Relaxed point defects in Mo2NaYO8 (I-4)

Each is one defect in a periodic cell, named by the atoms that it adds and removes. Nearby atoms may have rearranged, and its site needn't be the most stable one. Unless it was free, the lattice is the bulk crystal's, which may come from another functional.

One O vacancy (Mo10Na5O39Y5, charge +2), loosely relaxed in r2SCAN:
59
Lattice="-7.7755 -2.5918 5.6246 -7.7755 -2.5918 -5.6246 2.5918 -7.7755 5.6246" pbc="T T T"
O -6.812 -3.61 -3.928
Mo -7.795 -5.001 -2.981
Y -4.991 -2.569 -2.642
O -6.834 -6.156 -2.093
O -8.649 -3.918 -1.917
O -9.641 -6.469 -0.957
O -4.447 -6.48 -0.998
O -11.146 -3.941 -0.997
O -5.885 -3.887 -0.978
Na -7.833 -7.768 -0.005
Mo -10.399 -5.2 0.018
Mo -5.211 -5.224 -0.007
Na -2.715 -2.776 0.041
Na -7.745 -2.597 0.033
Mo -0.232 -0.195 0.141
O -1.628 -0.962 0.819
O -6.496 -6.011 0.929
O -9.146 -4.41 0.993
O -9.124 -9.566 1.056
O -11.665 -5.919 1.056
O -3.953 -4.568 1.064
O -6.046 -9.054 1.8
O -11.662 -8.578 1.902
O -3.849 -7.16 1.886
O -9.093 -6.95 1.88
O -6.478 -3.463 1.941
O -1.292 -3.372 1.927
O -3.97 -1.79 1.921
Mo -10.351 -7.793 2.803
Y -7.787 -5.205 2.758
Y -2.578 -5.192 2.85
Y -7.876 -10.401 2.854
Mo -5.103 -7.909 2.852
Mo -5.219 -2.613 2.87
O -6.031 -6.597 3.608
O -9.533 -9.059 3.737
O -0.748 -6.46 3.719
O -9.516 -3.785 3.652
O -11.224 -11.711 3.803
O -4.194 -9.061 3.837
O -11.147 -6.54 3.781
O -4.381 -3.882 3.786
O -6.965 -8.988 4.55
O -8.517 -6.51 4.612
O -3.308 -6.537 4.619
O -1.717 -9.013 4.705
O -7.143 -3.873 4.709
O 1.924 -6.573 4.812
Na -10.277 -10.237 5.577
Mo -7.712 -7.734 5.595
Na -5.106 -5.196 5.574
Mo -2.566 -7.777 5.657
O -8.963 -8.474 6.622
O -6.508 -6.852 6.582
O -3.831 -8.518 6.658
O -9.09 -11.159 7.508
O -6.476 -9.439 7.47
Mo -7.763 -10.312 8.353
Y -5.148 -7.76 8.411

One Y vacancy (Mo10Na5O40Y4, charge -3), loosely relaxed in r2SCAN:
59
Lattice="-7.7755 -2.5918 5.6246 -7.7755 -2.5918 -5.6246 2.5918 -7.7755 5.6246" pbc="T T T"
O -6.447 -4.34 -3.7
Mo -7.786 -5.143 -2.802
Y -5.184 -2.586 -2.811
O -8.602 -3.846 -1.888
O -7.046 -6.213 -1.683
O -9.66 -6.476 -0.973
O -11.078 -3.887 -0.973
O -4.366 -6.232 -0.914
O -5.925 -3.768 -0.923
Na -7.679 -7.78 -0.055
Mo -10.371 -5.183 0.002
Mo -5.218 -5.089 0.05
Na -2.592 -2.591 0
O -3.935 -9.593 1.049
O -6.437 -5.952 1.047
O -11.668 -5.892 0.973
O -9.075 -4.474 0.976
O -3.974 -4.313 1.089
O -1.213 -0.867 1.088
O -11.403 -8.504 1.689
O -6.437 -8.628 1.888
O -9.039 -6.948 1.887
O -3.934 -6.919 1.888
O -6.515 -3.431 1.927
O -1.311 -3.453 1.973
O -3.88 -1.727 1.975
Y -7.774 -10.368 2.813
Mo -10.332 -7.765 2.807
Mo -5.185 -7.774 2.81
Y -7.78 -5.186 2.814
Y -2.597 -5.178 2.811
Mo -5.179 -2.627 2.828
O -9.524 -9.103 3.703
O -4.329 -9.021 3.737
O -11.231 -6.46 3.655
O -6.037 -6.524 3.737
O -0.845 -6.446 3.7
O -9.503 -3.899 3.653
O -4.359 -3.924 3.738
O -11.105 -11.925 3.946
O -1.723 -8.986 4.534
O -8.644 -6.565 4.535
O -7.003 -9.028 4.58
O -3.361 -6.517 4.579
O 1.77 -6.719 4.715
O -7.036 -4.003 4.701
Na -10.465 -10.357 5.573
Mo -7.867 -7.808 5.576
Mo -2.499 -7.741 5.573
Na -5.176 -10.267 5.681
Na -5.19 -5.279 5.678
Mo -7.744 -2.681 5.673
O -3.647 -8.589 6.531
O -6.723 -6.956 6.536
O -1.181 -7.034 6.549
O -9.186 -8.516 6.551
O -6.74 -9.632 7.311
O -9.106 -11.194 7.51
Mo -7.811 -10.374 8.427

One Mo vacancy (Mo9Na5O40Y5, charge -6), loosely relaxed in r2SCAN:
59
Lattice="-7.7755 -2.5918 5.6246 -7.7755 -2.5918 -5.6246 2.5918 -7.7755 5.6246" pbc="T T T"
O -6.469 -4.088 -3.764
Mo -7.928 -4.895 -3.1
Y -5.121 -2.419 -2.805
O -6.943 -6.207 -2.25
O -8.64 -3.993 -1.697
O -4.466 -6.358 -1.027
O -5.823 -3.871 -0.984
O -9.473 -6.538 -0.93
O -11.111 -3.808 -0.833
Mo -10.31 -5.216 -0.068
Na -7.799 -7.876 -0.004
Na -2.491 -2.615 0
Mo -5.151 -5.123 0.062
O -6.555 -5.926 0.831
O -3.828 -4.29 0.926
O -11.543 -5.898 1.026
O -9.058 -4.544 0.979
O -3.812 -9.072 1.451
O -1.377 -1.297 1.451
O -6.37 -3.456 1.693
O -4.063 -6.613 1.781
O -1.114 -3.756 1.773
O -6.493 -8.869 1.866
O -11.699 -8.499 1.9
O -9.036 -7.046 1.899
O -4.157 -1.757 2.247
Mo -5.032 -8.062 2.526
Y -7.838 -10.536 2.82
Mo -10.367 -7.774 2.811
Y -7.604 -5.246 2.802
Y -2.591 -5.183 2.811
Mo -5.468 -2.742 3.096
O -6.017 -6.748 3.374
O -9.64 -9.105 3.723
O -11.094 -6.442 3.723
O -1.161 -6.655 3.846
O -9.27 -3.899 3.761
O -4.018 -3.706 3.845
O -4.319 -8.959 3.931
O 1.298 -6.4 4.172
O -6.477 -3.964 4.169
O -7.139 -9.083 4.645
O -8.493 -6.598 4.595
O -3.483 -6.417 4.699
O -1.848 -9.146 4.793
Na -5.185 -10.366 5.625
Na -10.469 -10.342 5.628
Mo -2.649 -7.741 5.562
Na -5.159 -5.081 5.62
Mo -7.81 -7.829 5.69
O -6.401 -7.031 6.457
O -9.132 -8.668 6.551
O -3.903 -8.412 6.607
O -1.417 -7.055 6.653
O -6.587 -9.502 7.323
O -8.8 -11.2 7.877
Y -5.354 -7.71 8.43
Mo -7.487 -10.216 8.725
O -3.682 -9.057 9.382

One Mo vacancy (Mo9Na5O40Y5, charge -5, atomic moments summing to 0.9 μB), loosely relaxed in r2SCAN:
59
Lattice="-7.7755 -2.5918 5.6246 -7.7755 -2.5918 -5.6246 2.5918 -7.7755 5.6246" pbc="T T T"
O -6.493 -4.042 -3.763
Mo -7.932 -4.869 -3.085
Y -5.102 -2.43 -2.787
O -6.941 -6.191 -2.27
O -8.639 -3.965 -1.694
O -4.464 -6.362 -1.039
O -5.828 -3.867 -0.994
O -9.493 -6.519 -0.943
O -11.12 -3.82 -0.824
Na -7.801 -7.862 0.013
Mo -10.311 -5.21 -0.045
Mo -5.156 -5.124 0.04
Na -2.503 -2.616 -0.015
O -6.544 -5.936 0.822
O -3.847 -4.311 0.939
O -11.547 -5.899 1.038
O -9.054 -4.539 0.99
O -3.785 -9.061 1.448
O -1.404 -1.306 1.449
O -6.398 -3.455 1.69
O -4.038 -6.653 1.8
O -1.138 -3.718 1.792
O -6.468 -8.914 1.866
O -11.697 -8.498 1.895
O -9.037 -7.049 1.895
O -4.173 -1.756 2.268
Mo -5.03 -8.086 2.543
Y -7.857 -10.526 2.838
Mo -10.367 -7.774 2.812
Y -7.614 -5.264 2.784
Y -2.59 -5.181 2.811
Mo -5.495 -2.745 3.081
O -6.017 -6.762 3.354
O -9.642 -9.104 3.728
O -11.092 -6.444 3.728
O -1.122 -6.631 3.827
O -9.224 -3.874 3.76
O -4.057 -3.731 3.827
O -4.32 -8.987 3.933
O 1.287 -6.373 4.176
O -6.468 -3.991 4.172
O -7.134 -9.087 4.634
O -8.493 -6.594 4.583
O -3.462 -6.436 4.686
O -1.838 -9.135 4.801
Na -5.185 -10.366 5.624
Na -10.456 -10.342 5.61
Mo -2.648 -7.746 5.584
Na -5.159 -5.093 5.637
Mo -7.804 -7.828 5.668
O -6.412 -7.022 6.448
O -9.113 -8.649 6.563
O -3.907 -8.417 6.617
O -1.412 -7.055 6.665
O -6.559 -9.504 7.319
O -8.785 -11.201 7.896
Y -5.344 -7.69 8.411
Mo -7.462 -10.212 8.708
O -3.729 -9.081 9.382

One interstitial Y atom (Mo10Na5O40Y6, charge +3), loosely relaxed in r2SCAN:
61
Lattice="-7.7755 -2.5918 5.6246 -7.7755 -2.5918 -5.6246 2.5918 -7.7755 5.6246" pbc="T T T"
Mo -7.783 -2.607 -5.565
O -6.623 -4.362 -3.782
Mo -7.811 -5.172 -2.775
Y -5.228 -2.582 -2.796
O -8.714 -3.907 -1.954
O -6.823 -6.345 -1.76
O -6.243 -3.858 -1.161
O -9.481 -6.392 -0.925
O -4.454 -6.441 -0.934
O -11.089 -3.953 -0.925
Mo -5.648 -5.233 -0.212
Na -7.724 -7.889 0.038
Na -2.615 -2.235 0.04
Mo -10.293 -5.163 0.082
O -4.367 -4.348 0.705
O -6.681 -5.939 0.991
O -1.329 -0.71 1.021
O -9.186 -9.551 1.081
O -3.939 -9.621 1.086
O -11.529 -6.004 1.083
O -9.117 -4.3 1.084
O -11.683 -8.642 1.703
O -9.023 -6.872 1.75
O -3.812 -6.769 1.838
O -6.391 -8.567 1.888
O -3.919 -1.76 1.89
O -1.237 -3.555 1.959
O -6.53 -3.441 1.985
Mo -10.363 -7.772 2.459
Mo -5.108 -7.696 2.743
Y -7.781 -10.337 2.822
Mo -5.178 -2.628 2.804
Y -7.777 -5.161 2.893
Y -2.503 -5.238 3.161
O -9.649 -8.967 3.63
O -4.308 -8.937 3.705
O -11.094 -6.644 3.666
O -6.004 -6.492 3.686
O -4.302 -3.894 3.695
O -9.519 -3.83 3.739
O -11.134 -11.741 3.793
O -0.79 -6.597 3.855
O 1.889 -6.536 4.645
O -6.925 -9.099 4.701
O -1.87 -9.088 4.707
O -3.379 -6.578 4.691
O -7.051 -3.888 4.709
O -8.493 -6.787 4.922
Y -10.454 -7.938 5.478
Na -5.223 -5.156 5.584
Na -10.304 -10.88 5.713
Na -5.176 -10.335 5.67
Mo -2.623 -7.834 5.701
Mo -7.478 -7.926 5.871
O -3.846 -8.623 6.703
O -6.264 -6.974 6.688
O -8.913 -8.674 6.801
O -6.55 -9.397 7.486
O -9.063 -11.244 7.602
Mo -7.766 -10.368 8.427
Y -5.091 -7.825 8.512

One interstitial Y atom (Mo10Na5O40Y6, charge +2, atomic moments summing to 0.9 μB), loosely relaxed in r2SCAN:
61
Lattice="-7.7755 -2.5918 5.6246 -7.7755 -2.5918 -5.6246 2.5918 -7.7755 5.6246" pbc="T T T"
Mo -7.792 -2.605 -5.562
O -6.591 -4.374 -3.671
Y -5.18 -2.635 -2.769
Mo -7.813 -5.192 -2.706
O -8.697 -3.903 -1.891
O -6.822 -6.333 -1.681
O -9.501 -6.393 -1.008
O -6.13 -3.864 -1.002
O -4.426 -6.43 -0.906
O -11.124 -3.956 -0.92
Mo -5.536 -5.236 -0.066
Na -7.738 -7.862 0.011
Mo -10.28 -5.174 0.04
Na -2.642 -2.186 0.055
O -4.178 -4.455 0.871
O -11.497 -6.07 1.016
O -1.322 -0.716 1.038
O -3.924 -9.673 1.083
O -6.603 -5.991 1.069
O -9.117 -4.303 1.057
O -11.759 -8.721 1.723
O -8.946 -6.821 1.739
O -6.412 -8.617 1.945
O -3.873 -6.914 1.9
O -3.924 -1.751 1.907
O -6.5 -3.475 1.954
O -1.209 -3.542 1.958
Mo -10.376 -7.748 2.287
Y -7.829 -10.314 2.835
Mo -5.139 -7.766 2.84
Mo -5.193 -2.619 2.808
Y -7.795 -5.202 2.901
Y -2.596 -5.226 3.009
O -9.589 -9.003 3.533
O -11.142 -6.522 3.57
O -6.014 -6.511 3.748
O -4.332 -3.884 3.708
O -9.517 -3.799 3.748
O -4.309 -9.02 3.781
O -0.842 -6.554 3.766
O -3.423 -6.562 4.635
O -6.905 -9.076 4.717
O -1.859 -9.039 4.692
O 1.873 -6.515 4.666
O -7.062 -3.895 4.717
O -8.409 -6.706 4.879
Y -10.37 -7.799 5.179
Na -5.235 -5.161 5.61
Na -10.362 -10.788 5.741
Na -5.177 -10.363 5.681
Mo -2.675 -7.807 5.666
Mo -7.486 -7.903 5.874
O -1.444 -6.928 6.625
O -3.85 -8.65 6.698
O -8.992 -8.621 6.691
O -6.306 -6.966 6.747
O -6.595 -9.389 7.465
O -9.06 -11.265 7.574
Mo -7.789 -10.368 8.417
Y -5.082 -7.789 8.526
O -3.395 -9.163 9.427

One interstitial Mo atom (Mo11Na5O40Y5, charge +6), loosely relaxed in r2SCAN:
61
Lattice="-7.7755 -2.5918 5.6246 -7.7755 -2.5918 -5.6246 2.5918 -7.7755 5.6246" pbc="T T T"
O -6.646 -4.107 -3.886
Y -5.141 -2.452 -2.882
Mo -7.706 -4.989 -2.781
O -6.623 -6.211 -1.852
O -8.705 -3.881 -1.847
O -6.149 -3.814 -1.322
O -11.346 -4.227 -1.211
O -9.601 -6.533 -0.861
Mo -5.186 -5.181 -0.754
Mo -10.446 -5.247 -0.001
Na -7.788 -7.831 0.066
Na -7.772 -2.711 0.089
Na -2.578 -2.541 0.065
Mo -5.198 -10.285 0.151
O -6.316 -5.736 0.727
O -4.053 -4.632 0.727
O -11.719 -5.972 0.969
O -9.275 -4.395 1.03
O -1.327 -0.719 0.999
O -4.157 -9.22 1.36
O -11.497 -8.854 1.739
O -6.557 -8.598 1.909
O -3.815 -1.779 1.91
O -9.273 -6.935 2.037
O -1.097 -3.434 2.039
O -3.997 -6.731 2.138
Mo -5.182 -5.185 2.133
O -6.371 -3.638 2.139
Y -7.778 -10.37 2.848
Mo -10.438 -7.972 2.843
Mo -5.21 -8.086 2.87
Mo -5.162 -2.284 2.873
Y -2.183 -5.247 2.975
Y -8.183 -5.124 2.97
O -6.07 -6.303 3.35
O -4.298 -4.069 3.351
O -9.438 -9.078 3.779
O -11.519 -6.749 3.774
O -0.639 -6.499 3.786
O -9.716 -3.866 3.789
O -11.172 -11.557 3.904
O -4.377 -9.167 3.911
O -11.996 -9.141 4.302
O -6.799 -8.736 4.412
O -1.875 -9.065 4.712
O -3.352 -6.69 4.712
O 1.882 -6.487 4.714
O -6.999 -3.669 4.712
O -8.54 -6.427 4.761
Mo -7.697 -7.714 5.622
Na -10.372 -10.248 5.714
Na -5.184 -5.184 5.714
Mo -2.575 -7.861 5.773
O -1.264 -7.064 6.627
O -6.426 -6.987 6.592
O -8.87 -8.563 6.653
O -3.621 -8.923 6.978
O -9.122 -11.106 7.48
O -6.429 -9.629 7.477
Mo -7.773 -10.369 8.368
Y -5.226 -7.915 8.363

One interstitial Mo atom (Mo11Na5O40Y5, charge +5, atomic moments summing to 0.9 μB), loosely relaxed in r2SCAN:
61
Lattice="-7.7755 -2.5918 5.6246 -7.7755 -2.5918 -5.6246 2.5918 -7.7755 5.6246" pbc="T T T"
O -6.622 -4.109 -3.866
Y -5.149 -2.48 -2.861
Mo -7.714 -5.008 -2.795
O -6.659 -6.209 -1.895
O -8.692 -3.891 -1.836
O -11.325 -4.197 -1.203
O -6.105 -3.795 -1.227
O -9.599 -6.526 -0.882
Mo -5.183 -5.182 -0.628
Mo -10.437 -5.241 -0.011
Na -7.782 -7.806 0.059
Na -7.758 -2.703 0.086
Na -2.586 -2.566 0.057
Mo -5.199 -10.301 0.152
O -6.416 -5.792 0.742
O -3.949 -4.579 0.743
O -11.716 -5.961 0.953
O -9.272 -4.391 1.028
O -1.326 -0.736 1.011
O -4.148 -9.248 1.343
O -11.522 -8.85 1.761
O -6.551 -8.618 1.904
O -3.82 -1.756 1.903
O -9.249 -6.939 2.003
O -1.119 -3.429 2.004
O -4.005 -6.749 2.09
Mo -5.182 -5.186 2.09
O -6.364 -3.621 2.089
Mo -10.43 -7.952 2.83
Y -7.778 -10.369 2.857
Mo -5.217 -8.063 2.862
Y -2.22 -5.224 2.944
Y -8.147 -5.144 2.942
Mo -5.154 -2.308 2.862
O -6.038 -6.331 3.387
O -4.33 -4.04 3.388
O -11.482 -6.749 3.732
O -9.449 -9.067 3.789
O -0.663 -6.488 3.773
O -9.7 -3.879 3.775
O -11.175 -11.59 3.901
O -4.375 -9.139 3.906
O -12.037 -9.163 4.398
O -6.817 -8.765 4.421
O -1.867 -9.045 4.713
O -3.339 -6.665 4.712
O 1.871 -6.506 4.715
O -8.54 -6.433 4.741
O -7.02 -3.697 4.71
Mo -7.705 -7.72 5.612
Na -10.383 -10.255 5.711
Na -5.183 -5.184 5.683
Mo -2.576 -7.844 5.776
O -6.426 -6.999 6.576
O -1.268 -7.045 6.639
O -8.871 -8.567 6.651
O -3.632 -8.895 6.963
O -9.122 -11.114 7.494
O -6.428 -9.621 7.494
Mo -7.775 -10.369 8.378
Y -5.219 -7.886 8.387

O in place of one Na atom (Mo10Na4O41Y5, charge +1), loosely relaxed in r2SCAN:
60
Lattice="-7.7755 -2.5918 5.6246 -7.7755 -2.5918 -5.6246 2.5918 -7.7755 5.6246" pbc="T T T"
O -6.483 -4.279 -3.722
Mo -7.749 -5.173 -2.854
Y -5.251 -2.48 -2.854
O -8.596 -3.948 -1.947
O -6.793 -6.281 -1.817
O -9.724 -6.458 -1.001
O -11.087 -3.878 -0.978
O -6.015 -3.628 -0.674
Mo -5.054 -5.273 -0.125
Na -7.779 -7.746 -0.037
Mo -10.417 -5.174 0.028
Na -2.559 -2.543 0.003
O -7.028 -3.158 0.264
O -3.931 -9.575 0.928
O -6.32 -5.9 0.894
O -3.862 -4.525 0.913
O -11.731 -5.912 0.978
O -1.223 -0.726 0.994
O -9.163 -4.535 1.085
O -6.583 -3.428 1.615
O -11.641 -8.689 1.826
O -6.458 -8.524 1.879
O -3.906 -6.935 1.937
O -1.222 -3.499 1.876
O -3.734 -1.694 1.911
O -9.296 -6.944 2.025
Mo -5.176 -2.427 2.582
Y -2.594 -5.192 2.821
Y -7.677 -10.299 2.85
Mo -10.516 -7.86 2.894
Mo -5.203 -7.725 2.851
Y -7.872 -5.23 2.862
O -4.517 -3.812 3.426
O -9.592 -9.132 3.681
O -4.383 -9.011 3.731
O -0.867 -6.483 3.733
O -6.07 -6.43 3.731
O -9.563 -3.864 3.75
O -11.65 -6.734 3.838
O -12.102 -9.212 4.602
O -1.809 -8.987 4.603
O -7.084 -8.899 4.6
O 1.821 -6.506 4.57
O -7.053 -3.847 4.554
O -8.671 -6.515 4.653
O -3.402 -6.525 4.67
Na -10.311 -10.413 5.638
Mo -2.536 -7.741 5.633
Na -5.223 -5.142 5.603
Mo -7.828 -7.728 5.669
O -9.058 -8.571 6.622
O -1.243 -6.986 6.554
O -6.537 -6.973 6.668
O -3.591 -8.628 6.808
O -9.057 -11.195 7.511
O -6.549 -9.536 7.523
Mo -7.799 -10.361 8.449
Y -5.224 -7.831 8.37
O -3.389 -9.16 9.341
Mo -5.184 -10.352 11.195

O in place of one Na atom (Mo10Na4O41Y5, charge -1), loosely relaxed in r2SCAN:
60
Lattice="-7.7755 -2.5918 5.6246 -7.7755 -2.5918 -5.6246 2.5918 -7.7755 5.6246" pbc="T T T"
Mo -7.784 -5.248 -2.83
Y -5.293 -2.682 -2.826
O -6.943 -6.529 -1.943
O -8.628 -3.977 -1.948
O -5.91 -3.997 -1.054
O -11.174 -3.915 -1.061
O -9.539 -6.457 -1.042
O -4.458 -6.476 -1.011
Mo -10.435 -5.237 -0.091
Na -7.752 -7.716 0.004
Mo -5.156 -5.197 -0.005
Na -2.553 -2.643 -0.01
O -11.679 -5.984 0.941
O -3.811 -4.449 0.902
O -3.938 -9.635 0.993
O -6.47 -5.923 0.968
O -9.283 -4.48 0.976
O -1.275 -0.77 0.976
O -14.308 -6.997 1.843
O -1.253 -3.484 1.831
O -11.619 -8.622 1.884
O -6.427 -8.614 1.869
O -9.085 -6.926 1.879
O -3.953 -6.883 1.853
O -6.088 -3.507 1.881
O -3.776 -1.738 1.885
Y -7.774 -4.96 2.674
Y -7.723 -10.335 2.822
Mo -10.358 -7.756 2.785
Mo -5.2 -7.728 2.806
Y -2.614 -5.15 2.764
Mo -5.027 -2.525 2.859
O -11.149 -11.646 3.719
O -9.523 -9.009 3.731
O -4.281 -8.942 3.708
O -11.206 -6.475 3.681
O -6.037 -6.439 3.685
O -1.022 -6.49 3.808
O -9.599 -3.91 3.752
O -4.21 -3.8 3.817
O -7.021 -8.981 4.548
O -1.703 -8.924 4.489
O -8.512 -6.473 4.62
O -7.028 -3.81 4.572
O 1.816 -6.486 4.668
O -3.431 -6.429 4.653
Na -10.39 -10.337 5.593
Mo -7.798 -7.781 5.581
Mo 2.572 -7.771 5.613
Mo -2.553 -7.675 5.558
Na -5.231 -5.212 5.611
O -9.036 -8.58 6.595
O -3.669 -8.49 6.593
O -6.487 -7.123 6.593
O -1.299 -6.966 6.589
O -9.272 -11.276 7.516
O -5.461 -10.139 7.722
O -6.811 -9.622 7.724
Y -5.174 -7.92 8.382
Mo -8.144 -10.548 8.654

O in place of one Na atom (Mo10Na4O41Y5, charge -3), loosely relaxed in r2SCAN:
60
Lattice="-7.7755 -2.5918 5.6246 -7.7755 -2.5918 -5.6246 2.5918 -7.7755 5.6246" pbc="T T T"
O -6.565 -4.338 -3.74
Mo -7.84 -5.228 -2.851
Y -5.236 -2.617 -2.779
O -7.024 -6.548 -2.009
O -8.647 -3.942 -1.946
O -9.627 -6.372 -1.079
O -4.6 -6.493 -0.997
O -5.863 -3.971 -0.938
O -11.085 -3.717 -0.895
Na -7.84 -7.741 -0.071
Mo -10.457 -5.155 -0.053
Na -2.579 -2.584 -0.126
Mo -5.156 -5.202 0.115
O -3.52 -4.55 0.538
O -6.639 -6.015 0.862
O -4.008 -9.593 1.046
O -11.66 -5.91 1.04
O -9.226 -4.484 1.013
O -1.354 -0.782 0.96
O -9.116 -6.998 1.8
O -4.07 -6.882 1.763
O -1.354 -3.394 1.823
O -6.524 -8.691 1.855
O -11.719 -8.569 1.914
O -4.022 -1.872 1.924
O -5.25 -4.491 2.162
O -6.988 -2.811 2.181
Y -7.603 -5.013 2.633
Mo -5.257 -7.795 2.739
Y -2.998 -4.927 2.698
Y -7.856 -10.379 2.84
Mo -10.397 -7.725 2.756
Mo -5.335 -2.58 2.912
O -11.17 -6.386 3.61
O -9.592 -8.984 3.728
O -4.313 -8.95 3.678
O -6.052 -6.566 3.709
O -9.506 -3.842 3.675
O -11.104 -11.481 3.793
O -0.901 -6.618 3.912
O -4.318 -3.512 4.124
O -7.08 -8.994 4.545
O -3.381 -6.396 4.522
O -1.851 -9.078 4.613
O -8.52 -6.479 4.577
O 1.847 -6.548 4.608
O -6.986 -3.827 4.674
Mo -2.602 -7.7 5.481
Na -10.409 -10.243 5.64
Mo -7.814 -7.76 5.589
Mo 2.543 -7.79 5.654
Na -5.21 -5.176 5.659
O -3.876 -8.34 6.474
O -9.069 -8.492 6.601
O -1.399 -7.054 6.626
O -6.537 -6.984 6.573
O -6.769 -9.406 7.536
O -9.202 -11.18 7.568
Y -5.185 -7.893 8.371
Mo -7.888 -10.374 8.472

O in place of one Na atom (Mo10Na4O41Y5, charge +2, atomic moments summing to 0.9 μB), loosely relaxed in r2SCAN:
60
Lattice="-7.7755 -2.5918 5.6246 -7.7755 -2.5918 -5.6246 2.5918 -7.7755 5.6246" pbc="T T T"
O -6.506 -4.238 -3.793
Mo -7.719 -5.142 -2.872
Y -5.248 -2.451 -2.934
O -8.545 -3.914 -1.958
O -6.663 -6.151 -1.798
O -9.682 -6.461 -1.011
O -11.046 -3.903 -1.003
O -6.177 -3.547 -0.557
Mo -5.031 -5.344 -0.142
Na -7.777 -7.761 -0.048
Mo -10.377 -5.182 0.022
Na -2.531 -2.523 0.025
O -7.043 -3.08 0.359
O -3.939 -9.535 0.902
O -6.335 -5.889 0.878
O -3.908 -4.484 0.885
O -11.71 -5.913 0.955
O -1.231 -0.702 0.984
O -9.1 -4.534 1.055
O -6.638 -3.451 1.658
O -11.632 -8.732 1.828
O -6.475 -8.489 1.878
O -3.926 -6.9 1.921
O -1.206 -3.491 1.907
O -3.71 -1.707 1.934
O -9.362 -6.933 2.042
Mo -5.141 -2.431 2.606
Y -7.657 -10.273 2.849
Y -2.578 -5.199 2.821
Mo -10.558 -7.87 2.914
Mo -5.208 -7.711 2.85
Y -7.903 -5.268 2.899
O -4.511 -3.827 3.443
O -9.597 -9.12 3.682
O -4.395 -9.014 3.71
O -0.865 -6.507 3.729
O -6.077 -6.431 3.749
O -9.58 -3.878 3.742
O -11.81 -6.801 3.836
O 1.816 -6.507 4.543
O -7.059 -3.83 4.531
O -1.846 -9.042 4.599
O -7.078 -8.903 4.619
O -12.059 -9.301 4.677
O -8.694 -6.531 4.666
O -3.396 -6.545 4.66
Na -10.247 -10.43 5.634
Mo -2.544 -7.767 5.62
Na -5.218 -5.14 5.59
Mo -7.826 -7.729 5.683
O -1.254 -7.02 6.547
O -9.058 -8.57 6.633
O -6.551 -6.963 6.697
O -3.603 -8.682 6.789
O -9.028 -11.205 7.481
O -6.531 -9.546 7.499
Mo -7.782 -10.364 8.432
Y -5.229 -7.849 8.356
O -3.345 -9.154 9.347
Mo -5.186 -10.344 11.183

O in place of one Na atom (Mo10Na4O41Y5, charge -2, atomic moments summing to 0.9 μB), loosely relaxed in r2SCAN:
60
Lattice="-7.7755 -2.5918 5.6246 -7.7755 -2.5918 -5.6246 2.5918 -7.7755 5.6246" pbc="T T T"
O -6.545 -4.323 -3.659
Mo -7.866 -5.184 -2.83
Y -5.237 -2.569 -2.79
O -7.072 -6.487 -1.936
O -8.714 -3.948 -1.914
O -9.768 -6.391 -1.129
O -4.601 -6.491 -0.97
O -5.798 -3.931 -0.88
Mo -10.52 -5.145 -0.073
Na -7.84 -7.709 -0.045
Na -2.637 -2.52 -0.038
Mo -5.299 -10.353 0.053
Mo -5.129 -5.188 0.131
O -3.317 -4.652 0.439
O -3.98 -9.62 0.989
O -11.672 -5.924 1.046
O -6.548 -5.904 1.008
O -9.261 -4.512 0.974
O -1.38 -0.759 1.053
O -6.507 -8.622 1.824
O -9.082 -6.985 1.83
O -4.011 -6.929 1.764
O -1.285 -3.434 1.781
O -11.73 -8.569 1.885
O -4.627 -4.4 1.939
O -3.974 -1.763 1.956
O -6.776 -3.258 2.159
Y -2.622 -5.173 2.646
Mo -10.412 -7.729 2.735
Mo -5.264 -7.738 2.744
Y -7.883 -10.354 2.82
Y -7.855 -5.138 2.752
Mo -5.314 -2.537 2.891
O -11.172 -6.394 3.595
O -11.265 -11.478 3.671
O -9.629 -8.972 3.734
O -4.371 -8.952 3.654
O -6.065 -6.462 3.683
O -9.627 -3.833 3.689
O -0.913 -6.504 3.752
O -4.588 -3.449 4.202
O -7.063 -8.934 4.505
O -1.896 -9.024 4.618
O -8.568 -6.489 4.609
O 1.76 -6.527 4.622
O -3.418 -6.447 4.551
O -8.578 -11.491 4.707
O -7.198 -3.891 4.746
Na -10.449 -10.301 5.581
Mo -7.786 -7.749 5.584
Mo -2.672 -7.722 5.558
Na -5.256 -5.155 5.644
O -8.943 -8.609 6.641
O -3.905 -8.435 6.567
O -6.514 -6.979 6.56
O -1.431 -6.993 6.615
O -9.168 -11.175 7.521
O -6.586 -9.489 7.528
Mo -7.861 -10.332 8.401
Y -5.251 -7.767 8.41

O in place of one Y atom (Mo10Na5O41Y4, charge +1), loosely relaxed in r2SCAN:
60
Lattice="-7.7755 -2.5918 5.6246 -7.7755 -2.5918 -5.6246 2.5918 -7.7755 5.6246" pbc="T T T"
O -6.505 -4.462 -3.678
Y -5.304 -2.725 -2.809
Mo -7.809 -5.208 -2.717
O -8.624 -3.839 -1.896
O -7.041 -6.304 -1.625
O -11.218 -3.907 -0.957
O -9.655 -6.271 -0.906
O -4.374 -6.259 -0.947
O -5.972 -3.807 -0.925
Mo -5.23 -5.125 0.022
Na -2.575 -2.661 0.019
Na -7.819 -7.663 0.058
Mo -10.461 -5.09 0.112
O -3.997 -9.721 0.946
O -11.775 -5.928 0.91
O -1.21 -0.74 0.909
O -6.468 -5.914 1.069
O -4.028 -4.289 1.078
O -9.415 -4.077 1.305
O -11.401 -8.548 1.733
O -6.433 -8.613 1.846
O -3.955 -6.905 1.83
O -9.164 -6.791 1.809
O -6.574 -3.399 1.932
O -1.304 -3.465 1.967
O -3.894 -1.726 1.987
Y -2.595 -5.174 2.728
Y -7.754 -10.35 2.828
Mo -5.182 -7.768 2.779
Mo -10.346 -7.734 2.8
Y -7.798 -5.253 2.814
Mo -5.161 -2.663 2.806
O -0.7 -6.529 3.514
O -9.453 -9.028 3.685
O -4.264 -8.995 3.685
O -11.284 -6.458 3.658
O -4.387 -3.957 3.697
O -6.033 -6.565 3.761
O -9.375 -3.803 3.889
O -1.533 -8.91 4.378
O -8.648 -6.549 4.514
O 1.732 -6.378 4.527
O -6.972 -9.112 4.626
O -3.214 -6.459 4.557
O -6.968 -4.105 4.768
Na -10.483 -10.311 5.5
Mo -7.867 -7.835 5.517
Mo -2.432 -7.73 5.523
Mo -7.72 -2.727 5.509
Na -5.137 -10.229 5.604
Na -5.182 -5.419 5.732
O -3.586 -8.6 6.436
O -6.706 -7.11 6.549
O -1.149 -7.022 6.519
O -9.088 -8.624 6.564
O -9.282 -11.288 7.529
O -6.153 -9.482 7.943
Mo -7.979 -10.679 8.523
O -5.613 -8.687 8.854
O -3.501 -9.421 9.555
